Relaxed surfaces of PIAl4Cu4Se6 (F-43m)

Miller indices refer to the conventional cell with roughly a = 11.2 Å. A slab's termination, or an adsorbate's site, needn't be the most stable one. Unless it was free, the lattice is the bulk crystal's, which may come from another functional.

A (110) slab (12 Al, 12 Cu, 3 I, 3 P and 18 Se atoms), relaxed in r2SCAN+rVV10 with the first 16 atoms held:
48
Lattice="7.8977 0 0 0 11.169 0 0 0 24.2536" pbc="T T F"
Cu 3.949 9.701 11.089
Se 1.975 2.792 11.19
Se 5.923 2.792 11.19
Al 3.949 4.183 11.182
Se 1.974 8.377 11.191
Se 5.924 8.377 11.191
Al 0 9.767 11.198
Cu 0 4.117 11.292
Se 0 -0.001 13.165
I 3.949 0 13.165
Cu 1.873 1.468 13.165
Cu 6.025 1.468 13.165
Se 0 5.586 13.165
P 3.949 5.585 13.165
Al 1.966 6.986 13.165
Al 5.931 6.986 13.165
Se 1.977 8.434 6.876
Se 5.921 8.434 6.876
Se 2.025 2.593 7.162
Se 5.873 2.593 7.162
Al 0 9.275 7.721
Cu 0 3.594 7.776
Cu 3.949 9.26 7.816
Al 3.949 3.753 7.872
Cu 2.048 7.393 8.984
Cu 5.85 7.393 8.984
Al 1.968 1.338 9.231
Al 5.93 1.338 9.231
I 0 5.666 9.164
Se 3.949 5.666 9.219
Se 3.949 11.153 9.228
P 0 11.133 9.262
Se 1.885 3.023 15.014
Se 6.013 3.023 15.014
Al 0 9.692 15.121
Al 3.949 4.303 15.208
Se 1.998 8.326 15.157
Se 5.9 8.326 15.157
Cu 0 4.641 15.402
Cu 3.949 9.774 15.393
Al 1.94 1.004 16.191
Al 5.958 1.004 16.191
Cu 1.997 6.389 16.501
Cu 5.901 6.389 16.501
P 0 11.122 16.953
Se 3.949 0.187 17.208
Se 3.949 5.358 17.252
I 0 5.535 17.815

A (100) slab (8 Al, 8 Cu, 2 I, 2 P and 12 Se atoms), relaxed in r2SCAN+rVV10 with the first 12 atoms held:
32
Lattice="7.8977 0 0 0 7.8977 0 0 0 25.515" pbc="T T F"
I 0 0 11.323
Se 3.949 0 11.324
Se 0 3.949 11.322
P 3.949 3.949 11.323
Al 3.949 1.966 12.725
Al 3.949 5.931 12.725
Cu 0 2.076 12.79
Cu 0 5.822 12.79
Se 1.975 1.974 14.115
Se 5.923 1.974 14.115
Se 1.975 5.924 14.115
Se 5.923 5.924 14.115
Se 1.71 1.985 8.339
Se 6.187 1.985 8.339
Cu 3.949 1.922 8.376
Se 2.041 5.796 8.5
Se 5.856 5.796 8.5
Cu 2.39 0.07 9.536
Cu 5.508 0.07 9.536
Al 0 5.947 9.563
Al 2.107 3.759 9.811
Al 5.791 3.759 9.811
Cu 1.849 3.901 15.623
Cu 6.049 3.901 15.623
Al 1.964 7.886 15.55
Al 5.933 7.886 15.55
Cu 3.949 5.51 15.965
Al 0 2.352 16.552
P 0 0.121 16.865
Se 3.949 7.708 16.887
Se 0 4.539 17.062
I 3.949 3.467 17.352

A (311) slab (16 Al, 16 Cu, 4 I, 4 P and 24 Se atoms), relaxed in r2SCAN+rVV10 with the first 24 atoms held:
64
Lattice="7.8977 0 0 -3.9489 13.0969 0 0 0 27.644" pbc="T T F"
Se 0 3.571 11.663
I 3.949 3.572 11.662
Se -1.975 10.12 11.662
Se 1.975 10.12 11.662
Cu 3.949 1.068 12.105
Al 0 1.196 12.092
Al -1.983 7.742 12.078
Al 1.983 7.742 12.078
Se 1.974 0.596 13.346
Se 5.924 0.596 13.346
P 0 7.144 13.346
Se 3.949 7.144 13.345
Cu -1.873 11.342 13.702
Cu 1.873 11.342 13.702
Al 0 4.753 13.769
Cu 3.949 4.824 13.875
Se 1.974 4.167 15.03
Se 5.924 4.167 15.03
Se 0 10.715 15.031
I 3.949 10.716 15.03
Al 1.966 1.788 15.446
Al 5.931 1.788 15.446
Cu 3.949 8.212 15.472
Al 0 8.339 15.46
I 0 9.691 7.748
Se 2.225 2.944 7.943
Se 5.673 2.944 7.943
Cu 0 3.085 8.216
Se 3.949 9.616 8.276
Al 3.949 7.593 9.326
Cu 0 7.752 9.305
Al 2.029 1.157 9.389
Al 5.869 1.157 9.389
P 0 0.037 10.033
Se -1.935 6.49 9.97
Se 1.935 6.49 9.97
Se 0 12.936 9.969
Cu 1.823 3.812 10.123
Cu 6.074 3.812 10.123
Cu 0 10.301 10.231
Al 3.949 10.68 10.372
P 3.949 1.152 16.7
Se 0 1.327 16.716
Se -1.964 7.737 16.716
Se 1.964 7.737 16.716
Al 0 11.913 17.112
Cu 1.996 5.402 17.222
Cu 5.902 5.402 17.222
Cu 3.949 12.127 17.329
Se 3.949 4.296 18.052
Se -1.951 11.227 18.3
Se 1.951 11.227 18.3
Al 3.949 6.486 18.633
I 0 4.82 18.744
Al -1.917 8.895 18.94
Al 1.917 8.895 18.94
Al 3.949 1.983 19.074
Cu 0 2.177 19.07
Cu 1.347 0.032 19.391
Cu 6.551 0.032 19.391
P 3.949 8.251 20.001
Se 0 8.406 20.188
Se 2.024 1.931 20.394
Se 5.873 1.931 20.394

A (210) slab (20 Al, 20 Cu, 5 I, 5 P and 30 Se atoms), relaxed in r2SCAN+rVV10 with the first 28 atoms held:
80
Lattice="11.169 0 0 -5.5845 12.4874 0 0 0 26.7674" pbc="T T F"
Cu 1.468 4.339 11.414
Al 6.986 4.368 11.503
Cu -1.468 10.518 11.543
Al 4.183 10.607 11.513
Se 2.792 2.497 12.136
Se 8.377 2.498 12.134
Se 0.001 8.741 12.135
Se 5.584 8.741 12.135
Cu -1.468 6.964 12.727
Al 1.402 0.627 12.767
Al 4.183 6.876 12.757
Cu 7.052 0.656 12.856
I 0 4.995 13.384
P 5.585 4.995 13.384
Se -2.792 11.24 13.384
Se 2.792 11.238 13.383
Cu -4.117 9.333 13.912
Cu 9.701 3.026 14.04
Al 4.183 3.114 14.011
Al 1.402 9.363 14
Se 0.001 1.249 14.632
Se 5.584 1.249 14.632
Se -2.792 7.492 14.633
Se 2.792 7.493 14.632
Cu 4.117 11.959 15.225
Al 6.986 5.622 15.265
Al -1.402 11.871 15.254
Cu 1.468 5.651 15.353
Se -0.082 11.162 6.785
Se 8.572 4.937 7.075
I 5.905 7.455 7.55
Se 2.849 1.074 7.911
Al -0.839 9.607 8.216
Al 7.533 3.308 8.294
Se 8.443 1.151 8.357
P 0.098 7.487 8.399
Cu 1.192 11.713 8.64
Cu 1.426 2.6 8.703
Al -1.434 5.815 8.95
Cu 4.406 8.585 9.074
Cu 4.857 6.09 9.452
Al -3.652 12.133 9.484
Se 5.571 3.76 9.612
Se -2.865 9.899 9.621
Se -0.131 3.84 9.745
Se 2.746 10.026 9.678
Cu 3.703 1.719 10.034
Cu 6.679 7.985 10.09
Al 9.764 1.843 10.236
Al 1.357 8.067 10.25
I 5.583 0.04 10.809
Se 2.894 6.226 10.828
P 0.028 0.001 10.92
Se 8.285 6.297 10.878
Se 8.373 3.705 15.941
Se 2.866 3.779 15.904
P 0.014 9.98 15.859
I 5.535 9.938 15.956
Al 1.421 1.944 16.529
Al -1.404 8.193 16.496
Cu 6.819 1.916 16.674
Cu 3.816 8.019 16.713
Se 2.404 12.27 16.941
Al 9.534 1.431 17.005
Se -0.063 6.236 17.035
Se 2.84 0.059 17.136
Se 5.581 6.23 17.119
Cu 4.787 4.001 17.262
Cu -3.612 10.382 17.355
Al -1.307 4.348 17.88
Al 1.217 10.254 18.049
Cu 1.563 7.388 18.084
P -0.053 2.406 18.29
Al 7.521 6.61 18.461
Se -2.57 8.695 18.542
Cu 4.703 0.169 18.582
Se 3.054 8.892 18.744
I 5.674 2.474 18.987
Se 8.505 4.954 19.698
Se -0.069 10.907 19.783
